Relaxed point defects in SiCGa3N3 (Pmn21)

Each is one defect in a periodic cell, named by the atoms that it adds and removes. Nearby atoms may have rearranged, and its site needn't be the most stable one. Unless it was free, the lattice is the bulk crystal's, which may come from another functional.

Ga in place of one N atom (C12Ga37N35Si12, charge -2), loosely relaxed in r2SCAN:
96
Lattice="0 0 -10.295 9.4362 0 -5.1475 0 -10.9287 0" pbc="T T T"
C 6.265 -10.582 -13.636
C 9.423 -10.595 -13.631
N 9.424 -5.043 -13.609
N 7.81 -2.13 -13.586
N 7.85 -7.756 -13.452
N 6.293 -4.963 -13.435
Ga 9.428 -3.146 -13.035
Si 7.84 -0.457 -12.965
Ga 6.275 -8.735 -12.873
Ga 9.422 -8.748 -12.869
Ga 4.717 -5.903 -12.813
Ga 7.885 -5.913 -12.821
Ga 6.323 -3.121 -12.814
C 1.555 -0.284 -11.059
C 4.678 -0.337 -11.063
C 7.796 -0.271 -11.082
N 3.135 -8.751 -10.881
N 6.213 -8.771 -10.888
N 9.422 -8.797 -10.879
N 7.78 -6.115 -10.89
N 1.598 -5.988 -10.884
N 4.698 -5.945 -10.873
N 3.098 -3.208 -10.895
N 6.134 -3.184 -10.89
Ga 9.426 -3.26 -10.843
Si 3.13 -10.467 -10.366
Si 6.243 -10.474 -10.38
Si 9.424 -10.528 -10.386
Ga 1.541 -2.181 -10.402
Ga 7.813 -7.889 -10.252
Ga 6.312 -5.001 -10.271
Ga 4.623 -2.192 -10.299
Ga 1.56 -7.794 -10.241
Ga 4.692 -7.762 -10.245
Ga 9.422 -5.309 -10.157
Ga 3.129 -5.005 -10.23
Ga 7.665 -2.114 -10.242
C 3.147 -10.583 -8.489
C 6.264 -10.589 -8.491
C 9.423 -10.623 -8.494
N 1.604 -2.128 -8.444
N 1.56 -7.759 -8.305
N 7.838 -7.79 -8.309
N 4.701 -7.727 -8.302
N 3.117 -4.965 -8.288
N 6.272 -4.982 -8.321
N 4.682 -2.168 -8.315
N 9.424 -5.107 -8.188
N 7.768 -2.133 -8.226
Ga 9.423 -3.165 -7.869
Si 1.572 -0.455 -7.82
Si 4.707 -0.457 -7.799
Si 7.836 -0.434 -7.78
Ga 9.423 -8.76 -7.735
Ga 3.137 -8.735 -7.726
Ga 6.258 -8.746 -7.721
Ga 7.811 -5.971 -7.664
Ga 1.525 -5.916 -7.674
Ga 4.694 -5.905 -7.668
Ga 6.241 -3.157 -7.675
Ga 3.09 -3.122 -7.668
C 1.615 -0.27 -5.938
C 4.734 -0.338 -5.916
C 7.856 -0.285 -5.911
N 9.423 -3.187 -5.841
N 3.198 -8.772 -5.742
N 6.279 -8.75 -5.732
N 9.423 -8.746 -5.739
N 1.631 -6.113 -5.742
N 7.813 -5.989 -5.739
N 4.714 -5.945 -5.727
N 3.28 -3.183 -5.743
N 6.315 -3.21 -5.749
Ga 7.869 -2.182 -5.25
Si 3.169 -10.475 -5.234
Si 6.282 -10.467 -5.218
Si 9.424 -10.46 -5.215
Ga 9.423 -5.025 -5.226
Ga 4.792 -2.192 -5.15
Ga 1.596 -7.89 -5.107
Ga 4.717 -7.763 -5.1
Ga 7.852 -7.793 -5.092
Ga 3.1 -5 -5.123
Ga 6.282 -5.005 -5.082
Ga 1.75 -2.112 -5.098
C 3.147 -10.59 -3.345
N 1.572 -7.789 -3.163
N 4.711 -7.725 -3.156
N 3.138 -4.978 -3.172
N 4.728 -2.171 -3.166
N 1.639 -2.133 -3.078
Si 4.705 -0.457 -2.651
Ga 3.154 -8.746 -2.577
Si 1.575 -0.433 -2.633
Ga 1.603 -5.97 -2.514
Ga 3.167 -3.155 -2.526

Ga in place of one N atom (C12Ga37N35Si12, charge +3, atomic moments summing to 0.7 μB), loosely relaxed in r2SCAN:
96
Lattice="0 0 -10.295 9.4362 0 -5.1475 0 -10.9287 0" pbc="T T T"
C 6.276 -10.6 -13.625
N 7.796 -2.166 -13.563
N 7.865 -7.756 -13.455
N 6.29 -4.991 -13.448
Ga 9.435 -3.168 -13.291
Si 7.847 -0.462 -13.016
Ga 6.292 -8.739 -12.887
Ga 4.722 -5.952 -12.827
Ga 7.859 -5.936 -12.84
Ga 6.291 -3.166 -12.849
Ga 9.427 -2.09 -11.206
C 7.918 -0.415 -11.076
C 4.713 -0.349 -11.054
C 1.575 -0.309 -11.039
N 3.154 -8.767 -10.889
N 6.319 -8.788 -10.892
N 1.587 -5.982 -10.9
N 4.72 -5.99 -10.888
N 7.87 -5.935 -10.893
N 3.145 -3.235 -10.868
N 6.226 -3.218 -10.895
Si 3.149 -10.469 -10.36
Si 6.256 -10.478 -10.355
Ga 1.603 -2.186 -10.393
Ga 1.58 -7.8 -10.252
Ga 4.723 -7.81 -10.255
Ga 4.636 -2.203 -10.29
Ga 7.867 -7.788 -10.248
Ga 3.15 -5.055 -10.236
Ga 6.266 -5.043 -10.249
Ga 7.424 -2.102 -10.018
C 0.001 -10.607 -8.478
C 3.163 -10.6 -8.477
C 6.3 -10.617 -8.486
N 0.001 -5.026 -8.359
N 1.64 -2.169 -8.408
N 1.577 -7.755 -8.307
N 4.722 -7.766 -8.317
N 7.866 -7.751 -8.318
N 3.15 -4.989 -8.299
N 6.282 -4.993 -8.318
N 4.723 -2.187 -8.306
N 7.823 -2.174 -8.181
Si 1.592 -0.461 -7.864
Si 4.722 -0.466 -7.79
Ga 0.003 -8.737 -7.741
Ga 3.149 -8.74 -7.739
Ga 6.291 -8.735 -7.73
Ga 4.716 -5.954 -7.679
Ga 1.581 -5.936 -7.694
Ga 7.844 -5.938 -7.683
Ga 3.149 -3.166 -7.696
Si 7.866 -0.416 -7.745
Ga 6.233 -3.21 -7.627
C 1.524 -0.413 -5.926
C 4.728 -0.35 -5.905
C 7.866 -0.309 -5.893
N 7.856 -5.982 -5.752
N 0.002 -8.763 -5.742
N 3.122 -8.788 -5.744
N 6.289 -8.766 -5.742
N 4.72 -5.992 -5.74
N 1.573 -5.936 -5.746
N 3.215 -3.218 -5.742
N 6.294 -3.237 -5.725
Si 3.184 -10.48 -5.207
Si 6.292 -10.468 -5.213
Si 0.003 -10.432 -5.175
Ga 7.834 -2.187 -5.25
Ga 1.573 -7.788 -5.1
Ga 4.718 -7.811 -5.107
Ga 7.863 -7.801 -5.105
Ga 0.005 -5.088 -5.061
Ga 6.291 -5.056 -5.09
Ga 3.176 -5.044 -5.1
Ga 4.801 -2.203 -5.142
Ga 1.991 -2.119 -4.876
C 0.003 -10.604 -3.319
C 3.141 -10.615 -3.337
N 1.574 -7.751 -3.171
N 4.718 -7.764 -3.168
N 0.001 -4.965 -3.155
N 3.155 -4.99 -3.169
N 4.716 -2.187 -3.158
N 1.617 -2.173 -3.033
Ga 0.003 -8.721 -2.569
Ga 3.149 -8.736 -2.583
Si 4.718 -0.467 -2.644
Si 1.578 -0.418 -2.598
Ga 1.594 -5.938 -2.537
Ga 0.002 -3.156 -2.517
Ga 3.205 -3.206 -2.478
N 0.004 -8.757 -0.586
N 0.002 -3.2 -0.563
Si 0.002 -10.464 -0.064
Ga 0.004 -5.073 -0.02

Ga in place of one N atom (C12Ga37N35Si12, charge +1, atomic moments summing to 2.2 μB), relaxed in r2SCAN:
96
Lattice="0 0 -10.295 9.4362 0 -5.1475 0 -10.9287 0" pbc="T T T"
C 6.284 -10.586 -13.631
N 7.864 -7.752 -13.455
N 7.822 -2.141 -13.536
N 6.302 -4.964 -13.439
Si 7.856 -0.439 -12.962
Ga 6.285 -8.729 -12.882
Ga 4.727 -5.916 -12.818
Ga 7.869 -5.93 -12.834
Ga 6.299 -3.135 -12.824
C 1.572 -0.298 -11.054
C 4.703 -0.333 -11.056
C 7.835 -0.284 -11.071
N 6.253 -8.755 -10.893
N 3.147 -8.75 -10.885
N 1.597 -5.977 -10.881
N 7.82 -6.04 -10.887
N 4.712 -5.949 -10.878
N 3.132 -3.204 -10.886
N 6.212 -3.189 -10.881
Si 3.147 -10.461 -10.364
Si 6.254 -10.452 -10.37
Ga 1.591 -2.167 -10.382
Ga 7.835 -7.86 -10.251
Ga 6.288 -5.016 -10.251
Ga 4.654 -2.183 -10.293
Ga 1.574 -7.798 -10.246
Ga 4.705 -7.769 -10.248
Ga 3.145 -5.013 -10.233
Ga 7.59 -2.041 -10.191
C 0.002 -10.597 -8.48
C 3.157 -10.587 -8.485
C 6.286 -10.592 -8.487
N 0.001 -5.026 -8.395
N 1.621 -2.141 -8.39
N 1.574 -7.752 -8.308
N 7.86 -7.762 -8.314
N 4.718 -7.731 -8.308
N 3.136 -4.964 -8.292
N 6.288 -4.975 -8.314
N 4.714 -2.169 -8.308
N 7.826 -2.152 -8.249
Ga 0.004 -3.137 -8.092
Si 1.585 -0.439 -7.815
Si 4.721 -0.449 -7.793
Si 7.86 -0.419 -7.774
Ga 0.001 -8.737 -7.729
Ga 3.154 -8.73 -7.736
Ga 6.28 -8.733 -7.725
Ga 7.822 -5.955 -7.658
Ga 1.568 -5.93 -7.687
Ga 4.711 -5.916 -7.671
Ga 6.262 -3.162 -7.666
Ga 3.142 -3.135 -7.677
C 1.604 -0.283 -5.925
C 4.737 -0.333 -5.909
C 7.867 -0.297 -5.906
Ga 0.003 -3.208 -5.775
N 0.002 -8.772 -5.736
N 3.187 -8.756 -5.746
N 6.292 -8.75 -5.738
N 1.618 -6.04 -5.74
N 7.841 -5.978 -5.734
N 4.727 -5.949 -5.731
N 3.23 -3.188 -5.734
N 6.31 -3.205 -5.741
Si 0.002 -10.486 -5.219
Si 3.187 -10.452 -5.222
Si 6.293 -10.461 -5.216
Ga 7.849 -2.167 -5.233
Ga 1.605 -7.859 -5.105
Ga 4.734 -7.769 -5.102
Ga 7.864 -7.798 -5.098
Ga 3.15 -5.015 -5.102
Ga 6.293 -5.013 -5.086
Ga 4.79 -2.183 -5.146
Ga 0.001 -5.358 -4.976
Ga 1.852 -2.039 -5.045
C 0.002 -10.606 -3.338
C 3.153 -10.592 -3.34
N 1.578 -7.762 -3.168
N 4.72 -7.731 -3.162
N 3.15 -4.975 -3.165
N 4.727 -2.169 -3.161
N 0.002 -5.032 -3.083
N 1.613 -2.153 -3.102
Ga 0.001 -8.738 -2.581
Ga 3.159 -8.733 -2.579
Ga 0.001 -3.15 -2.573
Si 1.58 -0.42 -2.627
Si 4.72 -0.449 -2.645
Ga 1.617 -5.956 -2.51
Ga 3.178 -3.162 -2.518
N 0.001 -8.75 -0.591
N 0.002 -3.186 -0.6
Si 0.002 -10.46 -0.066
Ga 0.001 -5.051 -0.043

Ga in place of one N atom (C12Ga37N35Si12, charge -1, atomic moments summing to 0.7 μB), loosely relaxed in r2SCAN:
96
Lattice="0 0 -10.295 9.4362 0 -5.1475 0 -10.9287 0" pbc="T T T"
C 6.26 -10.583 -13.638
C 9.421 -10.595 -13.632
N 9.426 -5.054 -13.612
N 7.796 -2.127 -13.593
N 7.848 -7.759 -13.454
N 6.295 -4.965 -13.436
Ga 9.398 -3.156 -13.093
Si 7.836 -0.449 -12.974
Ga 6.271 -8.733 -12.878
Ga 9.423 -8.744 -12.875
Ga 4.719 -5.908 -12.818
Ga 7.885 -5.922 -12.831
Ga 6.317 -3.124 -12.827
C 1.555 -0.292 -11.054
C 4.685 -0.34 -11.062
C 7.8 -0.25 -11.089
N 3.138 -8.755 -10.884
N 6.22 -8.757 -10.891
N 9.426 -8.782 -10.884
N 7.812 -6.081 -10.889
N 1.604 -5.989 -10.885
N 4.71 -5.941 -10.876
Ga 9.423 -3.266 -10.888
N 3.126 -3.207 -10.886
N 6.226 -3.174 -10.884
Si 3.131 -10.47 -10.364
Si 6.239 -10.458 -10.38
Si 9.419 -10.499 -10.384
Ga 1.555 -2.186 -10.392
Ga 7.819 -7.87 -10.257
Ga 6.317 -5.009 -10.266
Ga 4.661 -2.196 -10.299
Ga 1.562 -7.799 -10.245
Ga 4.692 -7.761 -10.246
Ga 3.137 -5.01 -10.228
Ga 7.691 -2.033 -10.222
C 3.141 -10.591 -8.487
C 6.263 -10.594 -8.491
C 9.421 -10.617 -8.494
N 1.591 -2.141 -8.428
N 1.561 -7.762 -8.311
N 7.838 -7.785 -8.316
N 4.7 -7.731 -8.304
N 3.12 -4.968 -8.288
N 6.276 -4.984 -8.323
N 4.684 -2.177 -8.313
N 9.427 -5.095 -8.193
N 7.786 -2.143 -8.236
Ga 9.421 -3.174 -7.81
Si 1.563 -0.46 -7.822
Si 4.703 -0.46 -7.798
Si 7.838 -0.43 -7.777
Ga 9.421 -8.752 -7.734
Ga 3.136 -8.738 -7.731
Ga 6.259 -8.744 -7.725
Ga 7.813 -5.971 -7.667
Ga 1.533 -5.926 -7.683
Ga 4.696 -5.91 -7.67
Ga 6.242 -3.163 -7.681
Ga 3.089 -3.128 -7.678
C 1.596 -0.28 -5.933
C 4.725 -0.348 -5.914
C 7.852 -0.291 -5.912
N 6.285 -3.213 -5.754
N 9.421 -3.192 -5.813
N 3.191 -8.778 -5.746
N 6.274 -8.754 -5.736
N 9.422 -8.749 -5.74
N 1.643 -6.117 -5.748
N 7.814 -5.99 -5.743
N 4.714 -5.945 -5.728
N 3.187 -3.181 -5.734
Ga 7.847 -2.182 -5.255
Si 3.168 -10.474 -5.232
Si 6.275 -10.47 -5.22
Si 9.422 -10.462 -5.215
Ga 9.425 -5.043 -5.225
Ga 4.755 -2.203 -5.153
Ga 1.601 -7.89 -5.105
Ga 4.715 -7.767 -5.103
Ga 7.848 -7.796 -5.095
Ga 3.109 -5.016 -5.116
Ga 6.284 -5.012 -5.085
Ga 0.031 -5.322 -5
Ga 1.736 -2.058 -5.033
C 3.141 -10.597 -3.343
N 1.572 -7.786 -3.164
N 4.707 -7.728 -3.16
N 3.137 -4.98 -3.171
N 4.718 -2.177 -3.165
N 1.622 -2.143 -3.067
Si 4.704 -0.458 -2.651
Ga 3.152 -8.745 -2.578
Si 1.568 -0.428 -2.622
Ga 1.606 -5.972 -2.511
Ga 3.167 -3.164 -2.517

Ga in place of one C atom (C11Ga37N36Si12, charge -1), relaxed in r2SCAN:
96
Lattice="0 0 -10.295 9.4362 0 -5.1475 0 -10.9287 0" pbc="T T T"
C 6.192 -10.613 -13.631
Ga 9.435 -10.531 -13.644
N 7.815 -7.641 -13.461
N 6.235 -4.978 -13.462
N 9.435 -4.94 -13.45
N 7.777 -2.257 -13.442
Ga 6.311 -8.748 -12.891
Si 7.67 -0.545 -12.86
Ga 4.702 -5.954 -12.821
Ga 7.835 -5.85 -12.828
Ga 6.221 -3.182 -12.815
C 1.608 -0.346 -11.154
C 4.705 -0.337 -11.06
C 7.807 -0.37 -10.995
N 3.133 -8.761 -10.871
N 6.284 -8.763 -10.894
N 4.713 -5.976 -10.878
N 1.569 -5.945 -10.879
N 7.855 -5.938 -10.885
N 3.14 -3.188 -10.876
N 6.265 -3.205 -10.874
N 9.434 -3.184 -10.888
Si 3.137 -10.491 -10.373
Si 6.267 -10.482 -10.357
Si 9.434 -10.482 -10.413
Ga 1.547 -7.788 -10.253
Ga 7.832 -7.766 -10.252
Ga 9.434 -5.003 -10.253
Ga 1.572 -2.162 -10.291
Ga 4.709 -2.191 -10.297
Ga 7.846 -2.224 -10.296
Ga 4.709 -7.803 -10.244
Ga 0 -4.993 -10.243
Ga 3.147 -5.011 -10.25
Ga 6.275 -5.018 -10.237
C 3.243 -10.613 -8.485
C 6.305 -10.584 -8.493
N 4.725 -7.763 -8.303
N 7.832 -7.72 -8.326
N 1.622 -7.64 -8.313
N 3.198 -4.977 -8.313
N 6.292 -4.979 -8.297
N 9.434 -4.967 -8.306
N 1.656 -2.255 -8.296
N 4.755 -2.173 -8.306
N 7.866 -2.199 -8.322
Si 7.855 -0.466 -7.854
Si 4.774 -0.451 -7.794
Ga 3.126 -8.748 -7.743
Ga 6.296 -8.745 -7.719
Ga 4.732 -5.952 -7.671
Ga 7.866 -5.916 -7.668
Ga 1.599 -5.849 -7.68
Ga 3.212 -3.18 -7.667
Ga 6.305 -3.153 -7.665
Ga -0.001 -3.101 -7.685
Ga 9.434 -3.141 -7.662
Si 1.765 -0.544 -7.713
Ga 0.002 -8.515 -7.635
C 7.829 -0.346 -6.005
C 4.73 -0.336 -5.913
C 1.625 -0.369 -5.848
N 3.151 -8.763 -5.746
N 6.304 -8.761 -5.723
N 4.721 -5.975 -5.729
N 1.578 -5.937 -5.736
N 7.866 -5.945 -5.731
N 3.167 -3.205 -5.726
N 6.294 -3.187 -5.728
N 0 -8.706 -5.649
Si 3.167 -10.481 -5.209
Si 6.299 -10.491 -5.225
Ga 1.604 -7.766 -5.105
Ga 4.726 -7.803 -5.098
Ga 7.889 -7.789 -5.106
Ga 3.158 -5.017 -5.088
Ga 6.288 -5.011 -5.104
Ga 1.584 -2.223 -5.149
Ga 4.723 -2.191 -5.148
Ga 7.862 -2.163 -5.14
C -0.001 -10.608 -3.372
C 3.13 -10.584 -3.345
N 4.71 -7.765 -3.157
N 1.603 -7.719 -3.179
N 1.566 -2.2 -3.175
N 4.677 -2.174 -3.158
N 3.142 -4.979 -3.149
Ga 0 -8.703 -2.699
Si 1.581 -0.466 -2.707
Ga 3.139 -8.745 -2.571
Si 4.661 -0.451 -2.645
Ga 1.567 -5.916 -2.522
Ga 3.127 -3.153 -2.517
N 0.001 -8.68 -0.751
N -0.001 -3.168 -0.571
Si 0.001 -10.437 -0.344

Ga in place of one Si atom (C12Ga37N36Si11, charge -1), loosely relaxed in r2SCAN:
96
Lattice="0 0 -10.295 9.4362 0 -5.1475 0 -10.9287 0" pbc="T T T"
Ga 9.435 -5.004 -15.408
C 6.297 -10.599 -13.632
N 7.864 -7.735 -13.458
N 6.286 -4.97 -13.456
N 7.861 -2.172 -13.456
Ga 6.295 -8.738 -12.888
Si 7.873 -0.447 -12.92
Ga 4.717 -5.922 -12.827
Ga 7.864 -5.917 -12.832
Ga 6.29 -3.14 -12.828
C 1.675 -0.388 -11.096
C 4.741 -0.325 -11.058
C 7.859 -0.338 -11.032
N 3.148 -8.754 -10.882
N 6.297 -8.754 -10.891
N 4.725 -5.965 -10.885
N 7.865 -5.954 -10.888
N 1.586 -5.931 -10.884
N 3.164 -3.201 -10.882
N 6.291 -3.192 -10.887
Si 3.154 -10.49 -10.379
Si 6.297 -10.476 -10.367
Ga 1.564 -7.771 -10.262
Ga 4.721 -7.793 -10.256
Ga 7.864 -7.782 -10.254
Ga 3.157 -5.01 -10.251
Ga 6.291 -5.011 -10.256
Ga 1.588 -2.189 -10.312
Ga 4.723 -2.187 -10.311
Ga 7.864 -2.199 -10.307
C 3.141 -10.601 -8.483
C 6.283 -10.591 -8.491
C 0 -10.601 -8.367
N 1.573 -7.736 -8.311
N 4.719 -7.741 -8.312
N 7.854 -7.73 -8.32
N 0 -4.969 -8.315
N 3.148 -4.971 -8.308
N 6.286 -4.971 -8.313
N 1.576 -2.172 -8.309
N 4.719 -2.171 -8.313
N 7.862 -2.186 -8.324
Si 7.847 -0.461 -7.79
Si 1.564 -0.447 -7.772
Si 4.714 -0.446 -7.794
Ga 0 -8.74 -7.727
Ga 3.142 -8.738 -7.74
Ga 6.295 -8.736 -7.73
Ga 1.571 -5.918 -7.685
Ga 4.718 -5.922 -7.679
Ga 7.861 -5.917 -7.676
Ga 0.001 -3.139 -7.688
Ga 3.147 -3.141 -7.682
Ga 6.29 -3.142 -7.675
C 7.763 -0.387 -5.949
C 1.577 -0.338 -5.886
C 4.695 -0.326 -5.909
N 3.142 -8.755 -5.743
N 6.291 -8.754 -5.736
N 0.001 -8.749 -5.72
N 1.57 -5.953 -5.741
N 4.711 -5.965 -5.737
N 7.848 -5.931 -5.737
N 0 -3.192 -5.744
N 3.145 -3.192 -5.74
N 6.272 -3.2 -5.735
Si 0 -10.479 -5.208
Si 3.141 -10.477 -5.218
Si 6.284 -10.49 -5.233
Ga 1.572 -2.2 -5.159
Ga 4.712 -2.187 -5.163
Ga 7.847 -2.188 -5.163
Ga 1.575 -7.781 -5.106
Ga 4.718 -7.794 -5.107
Ga 7.873 -7.77 -5.115
Ga -0.001 -5.008 -5.106
Ga 3.144 -5.011 -5.108
Ga 6.278 -5.009 -5.104
C 0.001 -10.598 -3.32
C 3.155 -10.591 -3.342
N 1.582 -7.73 -3.172
N 4.718 -7.742 -3.164
N 0 -4.971 -3.163
N 3.148 -4.97 -3.166
N 1.574 -2.185 -3.177
N 4.717 -2.17 -3.165
Ga 0.001 -8.72 -2.573
Ga 3.142 -8.736 -2.581
Si 1.59 -0.46 -2.642
Si 4.726 -0.445 -2.647
Ga 1.574 -5.916 -2.529
Ga 0 -3.139 -2.529
Ga 3.146 -3.142 -2.529
N 0 -8.612 -0.64
N -0.001 -3.18 -0.586
Ga 0.001 -10.499 -0.063

Si in place of one N atom (C12Ga36N35Si13, charge +1, atomic moments summing to 1.3 μB), relaxed in r2SCAN:
96
Lattice="0 0 -10.295 9.4362 0 -5.1475 0 -10.9287 0" pbc="T T T"
C 6.281 -10.583 -13.632
N 7.811 -2.135 -13.568
N 7.864 -7.75 -13.453
N 6.301 -4.965 -13.438
Ga 9.424 -3.125 -13.153
Si 7.854 -0.448 -12.978
Ga 6.286 -8.728 -12.884
Ga 4.729 -5.917 -12.82
Ga 7.882 -5.921 -12.843
Ga 6.31 -3.131 -12.839
C 1.573 -0.297 -11.054
C 4.707 -0.334 -11.058
C 7.845 -0.301 -11.077
N 3.149 -8.752 -10.887
N 6.267 -8.756 -10.893
N 1.603 -5.978 -10.878
N 4.718 -5.953 -10.88
N 7.846 -6.01 -10.888
N 3.144 -3.207 -10.881
N 6.238 -3.189 -10.887
Si 3.146 -10.463 -10.364
Si 6.255 -10.454 -10.369
Ga 1.587 -2.174 -10.379
Ga 7.846 -7.839 -10.254
Ga 6.291 -5.02 -10.253
Ga 4.663 -2.185 -10.293
Ga 1.574 -7.797 -10.245
Ga 4.708 -7.774 -10.249
Ga 3.149 -5.017 -10.229
Ga 7.599 -2.047 -10.175
C 0 -10.597 -8.483
C 3.156 -10.588 -8.484
C 6.287 -10.596 -8.489
N 0.001 -5.02 -8.412
N 1.617 -2.142 -8.411
N 1.574 -7.751 -8.306
N 7.86 -7.761 -8.318
N 4.719 -7.735 -8.309
N 3.138 -4.965 -8.288
N 6.288 -4.979 -8.317
N 4.713 -2.172 -8.309
N 7.826 -2.157 -8.245
Si 1.581 -0.453 -7.827
Si 4.719 -0.451 -7.795
Si 7.862 -0.42 -7.772
Ga 0.001 -8.738 -7.733
Ga 3.151 -8.731 -7.738
Ga 6.281 -8.735 -7.728
Ga 7.822 -5.958 -7.65
Ga 1.558 -5.922 -7.695
Ga 4.71 -5.918 -7.673
Ga 6.259 -3.168 -7.665
Ga 3.129 -3.132 -7.688
C 1.593 -0.307 -5.928
C 4.734 -0.335 -5.911
C 7.866 -0.297 -5.911
Si 0.009 -3.181 -5.793
N 0.002 -8.771 -5.739
N 3.173 -8.761 -5.747
N 6.289 -8.752 -5.74
N 1.602 -6.015 -5.741
N 4.724 -5.954 -5.732
N 7.838 -5.979 -5.731
N 3.206 -3.189 -5.737
N 6.299 -3.208 -5.744
Si 0.003 -10.483 -5.22
Si 3.183 -10.459 -5.221
Si 6.292 -10.463 -5.218
Ga 7.851 -2.172 -5.237
Ga 1.597 -7.842 -5.108
Ga 4.73 -7.774 -5.103
Ga 7.863 -7.796 -5.097
Ga 3.151 -5.019 -5.103
Ga 6.293 -5.016 -5.084
Ga 4.781 -2.187 -5.148
Ga 1.837 -2.056 -5.012
Ga 0.009 -5.292 -4.949
C 0.003 -10.608 -3.34
C 3.152 -10.595 -3.341
N 1.578 -7.761 -3.171
N 4.719 -7.733 -3.163
N 3.15 -4.976 -3.166
N 4.726 -2.171 -3.163
N 0.002 -5.041 -3.057
N 1.62 -2.154 -3.083
Ga 0.001 -8.738 -2.583
Ga 3.157 -8.735 -2.581
Ga 0.004 -3.157 -2.57
Si 4.72 -0.451 -2.648
Si 1.58 -0.421 -2.621
Ga 1.618 -5.958 -2.503
Ga 3.185 -3.166 -2.509
N 0 -8.749 -0.592
N 0.002 -3.184 -0.612
Si 0.002 -10.461 -0.069
Ga 0.002 -5.043 -0.043

Si in place of one N atom (C12Ga36N35Si13, charge +3), loosely relaxed in r2SCAN:
96
Lattice="0 0 -10.295 9.4362 0 -5.1475 0 -10.9287 0" pbc="T T T"
C 6.265 -10.587 -13.639
N 7.756 -2.157 -13.613
N 7.867 -7.743 -13.451
N 6.285 -4.993 -13.444
Si 7.831 -0.464 -13.07
Ga 6.293 -8.735 -12.889
Ga 6.294 -3.163 -12.862
Ga 4.72 -5.955 -12.826
Ga 7.866 -5.916 -12.836
Si 9.434 -1.659 -11.322
C 4.727 -0.36 -11.064
C 7.946 -0.422 -11.09
C 1.581 -0.316 -11.051
N 3.154 -8.768 -10.894
N 6.327 -8.81 -10.893
N 1.576 -5.97 -10.87
N 4.721 -6.001 -10.887
N 7.862 -5.949 -10.887
N 3.182 -3.24 -10.877
N 6.286 -3.225 -10.896
Si 3.159 -10.473 -10.375
Si 6.269 -10.508 -10.354
Ga 1.622 -2.202 -10.402
Ga 4.727 -7.823 -10.256
Ga 0 -5.037 -10.256
Ga 4.692 -2.211 -10.295
Ga 1.581 -7.798 -10.247
Ga 7.852 -7.792 -10.238
Ga 3.156 -5.052 -10.232
Ga 6.261 -5.054 -10.246
Ga 7.657 -2.306 -10.026
C 0.001 -10.6 -8.495
C 3.175 -10.588 -8.491
C 6.302 -10.62 -8.489
N 1.68 -2.159 -8.459
N 4.724 -7.766 -8.318
N 7.866 -7.751 -8.308
N 1.573 -7.741 -8.303
N 3.152 -4.992 -8.295
N 6.286 -4.995 -8.314
N 0 -4.94 -8.29
N 4.726 -2.188 -8.314
N 7.835 -2.19 -8.165
Ga -0.001 -3.057 -8.008
Si 1.609 -0.464 -7.921
Si 4.725 -0.472 -7.799
Si 7.857 -0.43 -7.756
Ga 0.003 -8.73 -7.749
Ga 3.147 -8.735 -7.743
Ga 6.289 -8.743 -7.733
Ga 4.716 -5.955 -7.678
Ga 1.571 -5.915 -7.688
Ga 7.839 -5.94 -7.654
Ga 3.147 -3.162 -7.713
Ga 6.226 -3.204 -7.632
C 1.492 -0.423 -5.943
C 4.713 -0.36 -5.915
C 7.86 -0.314 -5.905
N 3.112 -8.81 -5.747
N 6.285 -8.768 -5.747
N 0.002 -8.74 -5.741
N 4.716 -6.001 -5.739
N 7.863 -5.971 -5.723
N 1.574 -5.948 -5.738
N 3.156 -3.225 -5.747
N 6.255 -3.242 -5.733
Ga 7.816 -2.201 -5.261
Si 3.175 -10.505 -5.205
Si 6.282 -10.472 -5.227
Si 0.002 -10.369 -5.138
Ga 1.588 -7.792 -5.093
Ga 4.713 -7.822 -5.107
Ga 7.859 -7.799 -5.101
Ga 3.177 -5.053 -5.098
Ga 6.283 -5.053 -5.086
Ga 4.748 -2.212 -5.143
Ga 0 -5.183 -5.014
Ga 1.791 -2.289 -4.884
C 0.002 -10.598 -3.311
C 3.138 -10.618 -3.342
N 4.715 -7.766 -3.17
N 1.576 -7.75 -3.162
N 3.151 -4.993 -3.166
N 4.713 -2.188 -3.163
N 0.002 -4.978 -3.132
N 1.609 -2.186 -3.023
Si 4.716 -0.471 -2.652
Ga 0.004 -8.714 -2.556
Ga 3.15 -8.743 -2.585
Si 1.586 -0.43 -2.608
Ga 1.601 -5.94 -2.505
Ga 0.006 -3.168 -2.477
Ga 3.212 -3.203 -2.483
N 0.003 -8.756 -0.582
N 0.002 -3.197 -0.554
Si 0.002 -10.471 -0.084
